Relaxed structures: amorphous SiO2/HfO2 with an oxide layer of 50% Ga and 50% Ho

Each slab has the added oxide between SiO2 below and HfO2 above. Learned potentials melted, quenched and relaxed it. DFT then relaxed only its middle, for up to 12 steps.

A slab (Ga4Hf24Ho4O108Si24), relaxed in r2SCAN:
164
Lattice="10.5 0 0 0 10.5 0 0 0 29" pbc="T T F"
O 7.79 6.24 5.292
O 4.939 6.402 5.343
O 10.41 6.859 5.282
O 6.233 4.165 5.517
O 9.533 4.225 5.622
O 2.525 7.428 5.666
O 0.733 9.463 5.653
O 2.498 0.951 5.832
Si 6.339 5.727 5.847
O 10.414 1.648 5.938
O 7.831 2.153 5.913
Si 9.263 5.832 5.874
Si 0.988 7.881 6.002
O 5.089 1.95 6.076
Si 1.001 0.464 6.28
Si 9.294 2.764 6.348
Si 6.422 2.822 6.384
Si 3.802 6.824 6.459
Si 3.625 1.691 6.743
O 2.949 3.075 7.23
O 4.55 7.909 7.424
O 3.467 5.588 7.492
O 6.349 5.993 7.454
O 9.305 6.053 7.499
O 0.857 7.606 7.605
O 1.061 4.887 7.841
O 0.977 0.293 7.885
O 7.126 8.416 7.928
O 3.947 0.714 7.977
O 9.174 3.035 7.971
O 6.599 3.22 7.971
Si 2.572 4.368 8.104
Si 0.24 6.236 8.234
Si 5.906 7.375 8.159
O 9.079 9.995 8.617
O 6.504 0.295 8.722
Si 7.905 3.385 8.948
Si 7.565 9.588 8.947
Si 5.018 0.81 9.176
Si 0.06 10.469 9.176
O 2.967 4.118 9.636
O 8.177 4.819 9.68
O 5.437 7.01 9.657
O 4.951 2.298 9.798
O 10.479 6.21 9.81
O 10.477 1.337 10.031
O 8.039 2.335 10.206
O 0.757 9.425 10.205
O 4.478 10.381 10.343
Si 4.177 3.509 10.533
O 7.37 9.033 10.486
Si 9.457 5.237 10.635
O 5.419 4.551 10.789
Si 9.513 2.268 10.908
O 10.208 3.766 10.953
Si 5.31 6.165 11.039
O 3.828 6.228 11.68
Si 1.31 9.205 11.721
Si 6.689 8.421 11.848
O 3.487 3.055 11.925
O 6.559 6.792 11.891
O 1.655 7.646 11.898
Si 4.271 10.097 11.9
O 9.129 5.968 11.986
O 5.09 8.729 12.066
O 2.673 10.064 12.099
O 9.493 1.728 12.416
Si 2.668 6.668 12.736
O 0.304 9.692 12.884
O 5 0.589 12.991
O 7.406 9.16 13.104
Ho 1.47 3.284 13.158
O 1.696 5.43 13.206
Ho 4.881 2.882 13.651
Ga 6.631 0.095 13.87
Ga 8.841 2.532 13.907
Ho 9.859 6.034 13.918
O 6.995 1.969 13.982
O 3.372 7.43 13.952
O 10.051 3.878 14.062
O 5.798 4.71 14.149
O 2.982 2.939 14.603
Hf 0.85 9.821 14.783
O 0.984 1.409 14.939
O 0.465 7.778 14.972
O 8.083 5.901 15.056
Si 6.63 5.334 15.361
O 2.798 9.95 15.376
O 8.794 1.888 15.62
O 6.82 10.284 15.723
O 4.909 1.744 15.8
Ho 4.241 7.859 15.772
Hf 2.851 1.445 16.002
Hf 6.832 2.013 16.27
O 5.765 6.337 16.332
O 10.056 10.197 16.298
Ga 1.149 7.018 16.427
O 6.785 4.041 16.49
O 2.883 6.361 16.485
Hf 10.434 1.893 16.824
O 1.631 3.054 16.969
O 0.332 5.5 17
O 1.595 0.634 17.529
Hf 2.628 4.675 17.558
Hf 7.07 9.685 17.611
O 9.025 3.276 17.727
O 5.236 8.899 17.675
O 4.362 3.903 17.896
O 1.327 8.166 17.853
O 7.097 1.132 18.096
O 8.754 8.74 18.078
Hf 0.16 9.821 18.216
Hf 6.043 4.928 18.294
Hf 9.553 5.104 18.463
O 7.812 6.121 18.647
O 9.761 1.066 18.699
O 4.922 6.301 19.12
O 2.123 5.522 19.231
Hf 8.49 2.406 19.527
Hf 4.948 8.128 19.542
O 6.885 3.695 19.714
Hf 1.463 7.317 19.709
Ga 8.547 7.692 19.673
O 10.094 6.55 19.752
O 6.845 8.851 19.898
O 9.912 3.785 19.995
O 3.107 8.674 19.996
O 10.428 8.999 20.061
O 1.474 2.479 21.664
O 4.972 2.478 21.664
O 8.473 2.479 21.665
O 1.471 7.729 21.665
O 4.973 7.729 21.667
O 8.473 7.729 21.667
O 1.477 5.004 21.857
O 4.973 5.003 21.86
O 8.474 5.002 21.863
O 1.474 10.254 21.86
O 4.976 10.253 21.859
O 8.473 10.253 21.864
Hf 3.224 3.889 22.149
Hf 6.722 3.89 22.148
Hf 10.225 3.89 22.148
Hf 3.224 9.141 22.149
Hf 6.723 9.14 22.153
Hf 10.224 9.139 22.151
Hf 1.475 1.226 23.247
Hf 4.974 1.224 23.247
Hf 8.474 1.225 23.249
Hf 1.475 6.474 23.247
Hf 4.973 6.474 23.249
Hf 8.475 6.474 23.249
O 3.224 2.518 23.62
O 6.72 2.517 23.619
O 10.225 2.516 23.618
O 3.22 7.768 23.619
O 6.723 7.767 23.625
O 10.224 7.764 23.622
O 3.225 0.078 23.673
O 6.723 0.077 23.678
O 10.225 0.077 23.674
O 3.225 5.327 23.676
O 6.722 5.328 23.673
O 10.227 5.325 23.673

A slab (Ga4Hf24Ho4O108Si24), relaxed in r2SCAN:
164
Lattice="10.5 0 0 0 10.5 0 0 0 29" pbc="T T F"
O 7.074 5.351 5.311
O 8.519 3.264 5.382
O 4.987 6.878 5.471
O 9.658 9.838 5.502
O 0.181 1.954 5.65
O 5.812 2.971 5.749
O 0.359 4.674 5.662
O 2.232 6.563 5.741
O 10.15 7.222 5.673
O 3.707 4.437 5.785
O 7.643 7.976 5.751
Si 7.146 3.866 5.979
Si 6.57 6.749 5.961
Si 9.993 3.36 6.073
Si 3.713 6.039 6.133
Si 0.732 6.16 6.242
Si 9.18 8.419 6.178
Si 0.029 0.477 6.302
O 3.584 1.677 6.394
Si 4.358 3.107 6.483
O 1.559 10.446 6.51
Si 2.772 0.63 7.352
O 6.54 6.491 7.55
O 7.267 3.893 7.604
O 9.779 0.637 7.746
O 9.819 3.483 7.685
O 3.912 6.239 7.737
O 9.44 8.628 7.797
O 0.684 6.24 7.872
O 3.672 9.899 7.954
O 4.418 3.445 8.053
O 2.139 1.494 8.581
Si 8.556 4.02 8.559
Si 5.299 6.483 8.561
Si 9.726 9.904 8.823
O 8.817 5.601 8.882
Si 10.352 6.04 9.229
O 5.009 7.925 9.268
Si 4.255 9.381 9.384
Si 4.774 3.826 9.589
O 5.446 5.365 9.698
O 0.55 10.129 9.689
O 8.407 3.076 9.834
Si 1.917 0.436 9.94
O 8.556 10.002 9.97
O 10.341 7.385 10.113
O 0.488 4.853 10.151
O 2.887 9.63 10.219
O 5.308 10.32 10.173
O 5.867 2.907 10.332
O 3.473 3.957 10.523
Si 7.309 3.298 11.015
O 2.039 1.314 11.284
O 7.393 4.818 11.524
Si 8.374 9.815 11.588
Si 10.138 7.528 11.731
Si 0.422 4.729 11.77
Si 5.36 9.992 11.805
O 8.625 8.216 11.911
Ho 6.038 6.537 11.964
Si 3.341 4.224 12.136
O 5.131 8.446 12.072
O 6.943 10.291 12.14
O 7.687 2.386 12.277
O 9.996 5.987 12.309
O 10.186 3.442 12.358
O 1.901 4.897 12.368
O 0.774 8.374 12.378
O 9.523 0.127 12.479
O 4.243 0.405 12.581
Si 2.911 1.343 12.697
O 4.512 5.146 12.745
Ga 9.325 1.896 12.886
O 3.477 2.834 12.916
Ho 8.301 4.518 13.672
O 6.703 6.006 13.841
O 1.832 1.076 13.873
Ho 0.565 9.719 14
Ga 5.446 4.834 14.527
O 9.389 2.247 14.698
O 6.655 3.445 14.703
O 10.326 8.151 15.074
O 9.149 5.478 15.294
O 7.106 8.001 15.473
Ga 0.584 2.029 15.564
O 4.304 4.93 15.871
O 4.763 9.707 15.943
Hf 8.948 7.245 15.955
O 7.386 10.482 16.039
O 0.558 0.287 16.075
Si 6.306 9.247 16.053
Ho 7.404 2.181 16.246
O 1.066 3.508 16.426
O 9.002 1.396 17.729
O 6.266 3.603 17.712
O 9.822 6.551 17.678
O 2.466 8.837 17.674
O 6.23 8.922 17.732
O 2.598 0.901 17.805
Hf 0.587 4.865 17.825
Hf 4.459 4.998 17.798
O 9.496 9.119 17.792
O 5.993 0.994 17.874
O 2.498 5.834 17.87
O 6.182 6.135 17.895
Hf 4.19 10.056 17.913
O 9.167 4.055 18.006
Hf 0.883 10.066 17.967
Hf 7.83 10.215 18.253
Ga 7.544 4.796 18.557
O 4.029 3.349 18.969
O 0.853 3.384 19.219
Hf 2.501 7.37 19.267
Hf 2.457 2.117 19.378
Hf 5.878 2.289 19.363
Hf 9.384 2.458 19.377
Hf 6.066 7.522 19.374
Hf 9.599 7.602 19.397
O 4.294 8.611 19.356
O 0.833 8.636 19.548
O 0.67 0.856 19.654
O 4.311 6.12 19.744
O 7.792 8.67 19.653
O 4.235 0.876 19.813
O 0.716 6.094 19.782
O 7.851 6.149 19.81
O 7.752 0.894 19.873
O 7.599 3.382 19.854
O 2.496 2.001 21.46
O 6.001 1.998 21.46
O 9.498 2.001 21.463
O 6 7.248 21.457
O 9.501 7.249 21.457
O 2.495 7.252 21.462
O 2.499 4.722 21.657
O 5.999 4.721 21.65
O 9.5 4.721 21.659
O 2.498 9.973 21.659
O 6 9.97 21.653
O 9.498 9.972 21.654
Hf 0.747 0.588 21.946
Hf 4.249 0.586 21.942
Hf 7.749 0.587 21.944
Hf 0.749 5.837 21.945
Hf 4.249 5.836 21.941
Hf 7.75 5.835 21.94
Hf 2.499 3.249 23.046
Hf 9.498 3.25 23.049
Hf 5.999 3.25 23.043
Hf 2.498 8.5 23.047
Hf 5.999 8.498 23.043
Hf 9.498 8.499 23.043
O 0.748 1.955 23.421
O 4.248 1.953 23.415
O 7.749 1.955 23.419
O 0.747 7.205 23.42
O 4.251 7.202 23.416
O 7.75 7.204 23.413
O 0.749 4.398 23.473
O 4.25 4.395 23.468
O 7.745 4.398 23.47
O 0.746 9.647 23.471
O 4.25 9.645 23.47
O 7.747 9.646 23.47

A slab (Ga4Hf24Ho4O108Si24), relaxed in r2SCAN:
164
Lattice="10.5 0 0 0 10.5 0 0 0 28" pbc="T T F"
O 1.726 0.815 5.024
O 8.563 4.352 5.078
O 9.904 9.843 5.145
O 4.494 1.259 5.223
O 8.873 7.211 5.157
O 7.326 1.817 5.348
O 9.898 2.016 5.382
O 2.766 3.223 5.405
O 5.592 3.574 5.629
Si 0.227 0.651 5.686
Si 2.967 1.622 5.716
Si 8.208 5.837 5.734
O 6.58 5.995 5.686
Si 8.563 2.838 5.763
Si 5.797 2.002 5.891
O 1.761 5.754 5.91
Si 9.53 8.482 5.973
Si 2.728 4.519 6.359
Si 5.654 4.928 6.495
O 0.451 7.987 6.527
O 4.114 5.325 6.62
Si 1.43 6.865 7.061
O 8.553 8.902 7.186
O 0.432 0.506 7.302
O 2.876 1.287 7.31
O 8.64 5.703 7.304
O 8.455 3.114 7.377
O 5.712 1.647 7.462
O 2.737 7.598 7.691
O 4.385 9.762 7.747
O 2.188 3.916 7.774
O 6.353 4.644 7.941
Si 7.969 4.474 8.151
Si 1.719 0.686 8.285
O 0.811 6.047 8.313
Si 5.372 0.373 8.441
Si 3.305 8.838 8.489
O 6.681 10.021 8.604
Si 8.082 9.222 8.683
O 2.032 9.735 8.883
Si 1.463 4.718 9.019
O 7.783 7.726 9.262
O 1.679 1.646 9.536
O 0.325 3.806 9.719
O 8.227 4.957 9.688
O 8.995 10.087 9.668
O 3.928 8.223 9.833
O 4.917 0.741 9.963
O 2.509 4.992 10.228
Si 8.169 6.537 10.276
Si 0.815 2.502 10.592
O 10.005 1.611 10.874
O 9.592 6.964 10.91
O 1.608 7.381 11.036
Si 9.574 0.088 11.091
Si 3.164 7.664 11.127
O 7.007 6.394 11.375
O 0.179 9.475 11.432
Si 5.339 0.431 11.533
O 4.457 3.679 11.491
O 4.112 6.344 11.502
Si 3.341 4.82 11.628
Si 0.194 7.866 11.675
O 6.047 9.492 11.823
O 6.471 1.635 11.912
O 1.652 2.796 11.9
Ho 6.391 4.205 12.217
O 8.621 0.221 12.406
O 3.608 8.549 12.358
Hf 5.624 7.601 12.543
O 4.112 0.692 12.552
O 8.314 3.042 12.822
Si 7.735 1.449 12.956
O 2.919 4.829 13.206
O 0.065 7.661 13.241
Ho 3.112 2.39 13.396
O 6.006 5.788 13.474
O 10.178 4.891 14.149
O 5.048 3.429 14.218
Si 9.22 3.585 14.185
Ho 3.463 9.424 14.327
O 9.972 2.205 14.438
O 5.025 7.856 14.388
O 7.207 1.165 14.459
O 1.87 0.55 14.752
Ho 4.468 5.634 14.86
Hf 0.064 6.699 14.944
Ga 5.709 2.008 15.12
O 7.979 3.993 15.123
O 2.174 7.646 15.117
O 4.224 0.971 15.292
Ga 0.216 0.927 15.44
O 8.88 7.286 15.776
O 9.564 10.424 16.483
O 6.014 5.568 16.673
O 3.951 9.298 16.66
Hf 2.837 0.784 16.833
O 1.063 1.999 16.794
O 0.878 6.297 16.83
O 6.353 2.341 16.862
Hf 7.541 4.247 17.024
O 3.446 5.789 17.014
O 6.927 9.509 17.046
O 1.508 9.593 17.044
O 3.523 2.774 17.124
Hf 2.538 7.78 17.126
Ga 7.897 7.88 17.214
Hf 7.933 0.84 17.363
O 8.896 2.686 17.427
Ga 2.697 4.277 17.781
O 8.812 5.377 17.949
Hf 5.278 9.403 18.309
O 4.154 0.65 18.434
O 9.348 8.044 18.392
Hf 0.105 9.651 18.442
Hf 0.062 2.337 18.488
Hf 5.141 5.957 18.471
Hf 10.398 6.269 18.528
Hf 5.098 2.495 18.558
O 4.107 7.72 18.595
O 6.643 7.559 18.707
O 1.121 4.24 18.77
O 9.295 0.674 18.879
O 6.604 0.795 18.948
O 6.55 4.131 18.9
O 1.368 7.8 18.935
O 1.397 0.799 18.984
O 4.041 4.276 19.074
O 0.222 2.49 20.582
O 5.472 2.49 20.588
O 0.22 5.991 20.584
O 5.469 5.992 20.589
O 0.219 9.489 20.583
O 5.468 9.491 20.589
O 2.751 2.49 20.782
O 7.999 2.491 20.786
O 2.748 5.99 20.782
O 7.997 5.993 20.786
O 2.747 9.491 20.783
O 7.997 9.491 20.786
Hf 1.636 0.741 21.066
Hf 6.886 0.742 21.074
Hf 1.638 4.239 21.067
Hf 6.887 4.241 21.072
Hf 1.635 7.74 21.067
Hf 6.884 7.742 21.076
Hf 4.222 2.489 22.172
Hf 9.474 2.49 22.17
Hf 4.22 5.989 22.173
Hf 9.473 5.991 22.17
Hf 4.219 9.49 22.173
Hf 9.473 9.49 22.17
O 0.268 0.741 22.538
O 5.517 0.74 22.546
O 0.269 4.238 22.538
O 5.517 4.24 22.543
O 0.268 7.741 22.541
O 5.516 7.74 22.548
O 3.075 0.741 22.596
O 8.327 0.742 22.599
O 3.076 4.24 22.597
O 8.329 4.243 22.598
O 3.075 7.74 22.595
O 8.328 7.742 22.599

A slab (Ga4Hf24Ho4O108Si24), relaxed in r2SCAN:
164
Lattice="10.5 0 0 0 10.5 0 0 0 29" pbc="T T F"
O 9.453 1.031 5.346
O 0.976 9.902 5.338
O 2.692 1.472 5.358
O 9.105 8.671 5.545
O 3.424 9.337 5.531
O 3.265 4.152 5.581
O 4.354 6.725 5.604
O 8.498 3.562 5.727
Si 9.963 10.041 5.857
O 0.69 3.065 5.976
O 5.934 4.643 6.016
Si 2.359 10.477 5.953
Si 9.647 2.476 6.141
Si 2.338 2.895 6.108
O 8.193 6.123 6.071
Si 4.397 5.188 6.219
Si 4.208 8.184 6.351
Si 7.524 4.675 6.456
O 5.645 8.907 6.629
Si 8.807 7.499 6.678
O 10.143 7.243 7.541
O 9.979 10.101 7.479
O 2.252 0.192 7.585
O 9.347 2.107 7.704
O 2.799 2.696 7.665
O 3.351 7.867 7.704
O 7.481 0.161 7.831
O 3.961 5.355 7.787
O 7.769 8.031 7.785
Si 6.704 9.219 7.814
O 7.533 4.379 8.042
Si 9.003 0.622 8.261
Si 2.952 1.328 8.53
Si 3.072 6.487 8.539
O 1.5 6.109 8.673
O 4.458 0.77 8.793
Si 0.001 6.714 9.014
O 5.969 9.227 9.253
Si 7.986 4.748 9.549
O 9.39 5.614 9.508
O 2.075 1.646 9.819
O 9.04 0.74 9.852
O 3.937 6.429 9.965
Si 5.165 10.424 9.989
O 0.044 7.929 10.084
O 6.705 5.536 10.155
O 8.306 3.36 10.383
O 6.049 0.998 10.838
Si 8.94 1.957 10.913
Si 5.29 6.032 10.86
O 4.273 9.63 11.097
O 0.974 10.269 11.092
Si 1.402 1.319 11.264
Si 0.608 8.723 11.389
O 10.466 2.201 11.455
O 5.736 7.413 11.607
O 1.997 7.986 11.785
O 4.882 4.876 11.913
O 8.143 1.365 12.215
Si 5.068 8.738 12.24
O 2.381 1.976 12.324
Si 6.578 0.827 12.385
Ho 2.913 4.021 12.683
O 10.128 8.63 12.679
O 6.25 9.758 12.769
Si 2.458 7.796 13.332
O 4.028 8.209 13.375
O 5.883 1.783 13.489
O 2.033 6.232 13.61
O 0.288 0.373 13.892
O 1.038 4.016 13.895
Ho 10.057 2.296 14.014
Ho 6.207 4.169 14.019
Si 0.107 9.32 14.128
O 8.273 3.498 14.31
O 4.058 4.302 14.374
O 1.629 8.686 14.377
Si 1.135 5.384 14.778
O 7.781 0.562 15.228
Ga 6.071 1.098 15.299
O 10.196 5.761 15.424
O 9.733 8.933 15.399
O 7.015 5.411 15.49
O 2.793 2.093 15.602
Hf 8.643 4.472 16.025
O 2.143 5.392 16.046
O 4.921 10.229 15.962
O 5.558 2.732 16.086
O 10.095 2.704 16.088
Hf 3.535 3.794 16.205
Ga 8.56 9.911 16.387
Ga 3.377 0.654 16.465
O 7.543 8.814 17.544
O 9.713 0.431 17.678
O 1.908 0.598 17.751
O 2.164 3.643 17.825
O 7.473 3.987 17.784
Hf 0.412 2.47 17.855
O 9.993 4.369 17.891
O 4.693 4.5 17.864
Ho 0.698 6.188 17.898
O 9.929 7.919 17.926
O 6.99 0.921 17.983
O 4.466 1.072 17.975
O 2.053 8.038 17.957
O 4.982 7.733 18.066
Hf 5.739 9.671 18.119
Hf 5.899 2.661 18.283
Hf 0.584 9.481 18.38
Ga 5.564 6.055 18.546
O 9.584 2.425 19.415
Hf 8.463 7.876 19.368
Hf 8.394 0.755 19.466
Hf 3.128 4.29 19.538
Hf 8.595 4.342 19.456
Hf 3.3 7.83 19.49
Hf 3.128 0.938 19.551
O 7.037 6.088 19.631
O 9.507 6.136 19.645
O 4.269 9.645 19.575
O 4.378 2.681 19.763
O 1.793 5.965 19.8
O 9.576 9.567 19.827
O 1.747 2.47 19.943
O 4.261 6.021 19.868
O 6.957 9.552 19.897
O 7.088 2.599 19.955
O 1.781 9.653 19.987
O 2.903 0.814 21.582
O 8.153 0.814 21.584
O 2.902 4.308 21.581
O 8.152 4.31 21.585
O 2.901 7.813 21.578
O 8.15 7.812 21.583
O 0.375 0.817 21.779
O 5.625 0.809 21.772
O 0.373 4.312 21.776
O 5.624 4.306 21.777
O 0.373 7.813 21.778
O 5.623 7.808 21.775
Hf 1.492 2.565 22.067
Hf 6.742 2.558 22.065
Hf 1.487 6.062 22.062
Hf 6.738 6.058 22.066
Hf 1.489 9.564 22.064
Hf 6.74 9.559 22.065
Hf 4.157 0.808 23.166
Hf 9.405 0.813 23.169
Hf 4.154 4.306 23.166
Hf 9.405 4.311 23.169
Hf 4.151 7.807 23.163
Hf 9.402 7.811 23.168
O 2.861 2.562 23.542
O 8.111 2.562 23.542
O 2.857 6.063 23.534
O 8.107 6.065 23.541
O 2.859 9.559 23.538
O 8.108 9.562 23.54
O 0.053 2.564 23.595
O 5.304 2.555 23.591
O 0.049 6.061 23.591
O 5.298 6.056 23.59
O 0.05 9.563 23.59
O 5.301 9.558 23.587

A slab (Ga4Hf24Ho4O108Si24), relaxed in r2SCAN:
164
Lattice="10.5 0 0 0 10.5 0 0 0 29" pbc="T T F"
O 9.097 1.572 5.299
O 8.231 4.339 5.387
O 7.171 6.848 5.389
O 8.261 9.441 5.444
O 0.413 10.182 5.688
Si 9.341 0.075 5.95
O 3.192 10.084 6.04
Si 8.939 3.014 6.091
O 5.529 4.785 6.059
Si 7.1 5.345 6.069
Si 7.196 8.347 6.077
O 5.653 8.899 6.094
O 5.599 0.946 6.273
O 2.897 3.779 6.512
O 10.487 3.394 6.602
Si 4.717 10.113 6.66
Si 1.708 10.411 6.672
O 1.726 1.472 7.11
O 7.702 2.66 7.114
Si 4.393 4.19 7.118
Si 1.526 3.075 7.176
Si 6.295 1.896 7.411
O 9.164 0.213 7.568
O 7.541 5.536 7.629
O 7.702 8.119 7.606
O 5.116 2.912 7.813
O 1.435 9.415 7.928
O 4.487 10.1 8.269
O 4.138 5.215 8.35
O 6.744 0.899 8.603
Si 7.386 6.855 8.573
O 1.603 3.578 8.709
Si 8.28 0.438 8.888
O 5.848 6.997 9.072
Si 1.53 9.374 9.507
Si 5.07 5.648 9.616
O 8.547 6.729 9.671
O 8.2 9.613 9.848
O 8.933 1.579 9.864
Si 4.36 9.963 9.901
O 6.187 4.49 10.037
O 0.598 8.169 10.005
O 0.963 0.284 10.121
Si 1.13 4.137 10.149
O 9.991 4.452 10.107
O 2.989 9.091 10.063
O 5.521 9.159 10.604
Si 9.168 5.699 10.73
O 4.056 0.826 10.825
O 1.49 2.802 11.005
O 1.762 5.324 10.962
O 4.31 5.93 10.998
Si 1.084 1.32 11.318
Si 8.574 1.653 11.442
Si 6.825 4.239 11.521
Si 0.186 8.058 11.543
Si 8.073 9.407 11.479
O 7.587 2.848 11.747
O 10.096 6.561 11.744
O 8.024 5.277 11.752
O 9.646 9.197 11.937
O 7.786 0.404 12.069
O 10.114 1.611 12.138
O 7.237 8.332 12.288
Ga 5.398 8.525 12.353
Si 3.801 0.712 12.469
O 2.047 0.827 12.55
Si 4.559 5.599 12.604
O 1.372 8.119 12.649
O 5.75 4.489 12.668
Ho 1.37 5.778 13.04
O 4.244 9.785 13.032
O 4.844 7.035 13.238
O 4.346 1.877 13.423
O 3.331 4.886 13.373
O 0.998 3.856 14.019
Hf 0.496 1.875 14.166
Ga 0.574 8.86 14.194
O 9.85 7.587 14.445
O 10.439 10.465 14.663
Ga 5.155 1.936 15.105
O 6.933 2.035 15.214
O 9.476 2.296 15.169
O 2.175 1.863 15.302
Hf 2.642 3.994 15.301
O 7.104 5.755 15.323
O 2.21 6.17 15.267
O 2.163 8.915 15.287
O 7.196 8.998 15.516
Ho 8.3 0.431 15.732
Hf 8.353 7.265 15.691
O 4.507 3.634 15.763
Ho 8.18 3.892 15.842
Ga 2.727 0.19 15.927
O 4.546 0.271 16.008
Si 2.648 7.512 16.053
O 9.652 5.567 16.183
O 4.223 7.585 16.415
Ho 5.54 5.609 16.917
Hf 5.721 9.177 17.088
O 1.973 4.142 17.251
O 9.394 7.931 17.386
O 1.875 0.109 17.537
O 6.873 0.221 17.493
O 6.879 4.086 17.525
O 6.767 7.406 17.519
O 1.776 7.534 17.477
O 9.509 0.334 17.646
Hf 0.172 5.186 17.806
O 9.546 3.565 17.916
Hf 0.227 9.284 18.128
O 4.162 9.169 18.637
O 4.081 2.193 18.714
O 4.056 5.665 18.652
Hf 8.066 0.29 19.122
Hf 3.037 0.571 19.137
Hf 2.96 3.822 19.078
Hf 8.006 4.055 19.143
Hf 3.063 7.399 19.132
Hf 8.122 7.452 19.139
O 9.368 5.812 19.167
O 1.64 5.643 19.533
O 7.352 2.15 19.608
O 1.736 2.179 19.625
O 1.695 9.102 19.624
O 6.885 9.153 19.585
O 9.444 9.161 19.605
O 6.907 5.756 19.658
O 2.877 0.42 21.24
O 8.129 0.427 21.247
O 2.879 3.924 21.241
O 8.13 3.918 21.246
O 2.879 7.422 21.245
O 8.129 7.422 21.245
O 0.35 0.421 21.435
O 5.601 0.423 21.436
O 0.352 3.923 21.438
O 5.602 3.921 21.439
O 0.35 7.423 21.439
O 5.603 7.421 21.44
Hf 1.466 2.172 21.722
Hf 6.719 2.172 21.732
Hf 1.467 5.673 21.727
Hf 6.716 5.671 21.729
Hf 1.466 9.172 21.726
Hf 6.716 9.173 21.727
Hf 4.13 0.42 22.825
Hf 9.382 0.422 22.83
Hf 4.13 3.92 22.828
Hf 9.382 3.921 22.83
Hf 4.131 7.42 22.829
Hf 9.381 7.421 22.829
O 2.836 2.173 23.195
O 8.087 2.175 23.209
O 2.836 5.672 23.202
O 8.087 5.673 23.202
O 2.836 9.176 23.2
O 8.086 9.175 23.2
O 0.03 2.171 23.25
O 5.277 2.17 23.254
O 0.028 5.672 23.253
O 5.277 5.67 23.253
O 0.028 9.172 23.253
O 5.277 9.171 23.251

A slab (Ga4Hf24Ho4O108Si24), relaxed in r2SCAN:
164
Lattice="10.5 0 0 0 10.5 0 0 0 29" pbc="T T F"
O 8.393 4.509 5.194
O 8.244 7.063 5.184
O 7.973 9.884 5.268
O 0.347 5.81 5.405
O 7.394 2.097 5.536
O 5.726 4.216 5.669
O 3.001 4.612 5.698
Si 9.213 5.822 5.72
O 9.852 1.128 5.872
Si 8.248 0.815 6.045
Si 7.237 3.66 5.973
Si 8.273 8.459 6.025
O 0.649 3.451 6.116
Si 1.443 4.853 6.208
O 4.195 2.248 6.305
Si 4.308 3.884 6.392
O 9.821 8.393 6.462
Si 0.405 1.994 6.752
O 1.873 1.411 7.003
O 9.158 5.789 7.347
O 1.326 9.439 7.272
Si 3.43 1.327 7.393
O 7.431 8.527 7.441
O 3.8 10.243 7.497
O 7.784 0.582 7.598
O 7.485 3.846 7.585
O 1.698 5.361 7.739
Si 0.031 8.687 7.865
O 4.382 4.26 7.996
O 10.147 2.132 8.148
O 3.086 7.684 8.059
Si 2.68 9.255 8.12
Si 8.338 4.94 8.443
Si 7.905 9.722 8.479
Si 1.965 6.646 8.678
O 0.535 7.417 8.735
O 9.495 9.501 8.809
O 3.798 1.893 8.865
Si 4.093 3.396 9.4
O 7.509 6.025 9.361
O 9.172 4.046 9.54
Si 9.733 2.512 9.633
O 6.782 9.725 9.574
O 2.43 9.772 9.622
O 8.626 1.449 10.223
O 2.411 6.459 10.214
O 2.817 3.553 10.397
O 5.367 3.593 10.389
O 0.507 2.344 10.569
Si 7.425 6.591 10.9
Si 6.194 9.407 11.019
Si 3.076 10.038 11.079
O 4.699 9.976 11.12
O 6.238 7.773 11.205
Si 1.918 2.525 11.337
O 2.585 1.013 11.548
O 8.77 7.154 11.496
Si 8.001 1.219 11.706
Si 2.363 7.074 11.731
Si 6.144 3.819 11.795
O 6.793 5.329 11.758
O 2.632 8.688 11.891
O 7.159 10.343 11.949
O 7.138 2.558 11.976
O 0.957 6.79 12.457
O 3.355 6.125 12.596
O 1.595 3.225 12.726
O 9.189 1.114 12.814
O 5.381 3.947 13.224
Ho 9.67 7.567 13.388
Ho 5.23 6.429 13.616
Ho 1.544 5.052 13.777
O 7.248 7.417 13.949
Ga 9.43 2.331 14.032
O 10.043 5.679 14.342
O 8.083 3.524 14.447
Ga 6.258 3.562 14.889
O 4.137 7.729 14.856
O 3.592 0.136 15.044
O 1.09 8.741 15.237
O 0.031 2.925 15.252
O 5.527 1.988 15.548
O 2.967 2.747 15.539
O 5.117 5.096 15.477
Si 7.696 7.506 15.484
O 8.988 8.45 15.538
Ga 9.197 4.623 15.582
Si 3.977 1.486 15.762
O 2.083 5.484 15.885
Hf 3.008 8.883 15.86
O 7.872 5.937 15.978
Ga 3.455 4.364 16.313
O 6.507 7.769 16.581
O 6.947 3.712 16.803
Hf 0.132 9.153 16.916
O 9.555 0.411 16.971
Ho 0.904 2.028 17.115
O 9.974 4.466 17.27
Hf 6.2 5.649 17.285
O 1.714 10.471 17.313
O 4.056 1.385 17.422
O 2.188 7.577 17.527
O 6.786 0.362 17.716
O 10.112 7.298 17.697
O 4.085 9.224 17.656
Hf 5.999 2.242 17.799
Hf 1.127 5.821 17.793
O 1.985 3.899 17.866
O 4.601 4.236 17.852
Hf 6.069 9.035 18.145
O 7.72 5.434 18.601
O 5.274 6.907 18.665
Hf 8.73 0.547 18.755
O 10.146 2.144 18.917
O 7.633 2.361 19.026
Hf 9.032 3.838 19.018
O 7.9 8.877 18.98
Hf 3.383 0.283 19.17
Hf 8.777 7.066 19.197
Hf 3.426 7.71 19.203
O 10.228 9.747 19.313
Hf 3.29 3.596 19.372
O 2.283 1.92 19.622
O 4.96 2.281 19.575
O 10.266 5.519 19.632
O 2.38 5.932 19.58
O 2.374 9.259 19.855
O 5.109 9.433 19.861
O 7.412 6.65 20.734
O 9.743 7.623 20.919
O 9.228 3.56 21.067
O 4.062 4.023 21.189
O 4.08 0.643 21.349
O 6.693 0.641 21.298
O 9.4 0.746 21.326
O 6.59 4.088 21.307
O 4.13 7.493 21.313
Hf 10.487 9.553 21.263
O 1.308 4.115 21.532
Hf 0.638 6.112 21.514
Hf 5.57 2.369 21.684
Hf 5.676 5.903 21.714
Hf 0.237 2.314 21.791
O 1.38 0.457 21.856
Hf 5.476 9.582 22.027
O 1.401 8.06 22.062
Hf 8.251 7.324 22.386
O 6.275 7.851 22.516
Hf 8.162 4.016 22.71
O 9.555 5.749 22.722
Hf 2.856 4.118 22.834
O 8.99 9.224 22.825
Hf 8.03 0.703 22.863
Hf 2.955 0.839 22.995
Hf 3.096 7.465 22.971
O 4.203 2.439 23.225
O 6.923 2.455 23.193
O 4.281 5.731 23.233
O 7.125 5.69 23.212
O 9.399 2.372 23.344
O 1.826 5.874 23.275
O 1.725 2.448 23.397
O 3.657 9.42 23.42
O 6.413 10.26 23.602
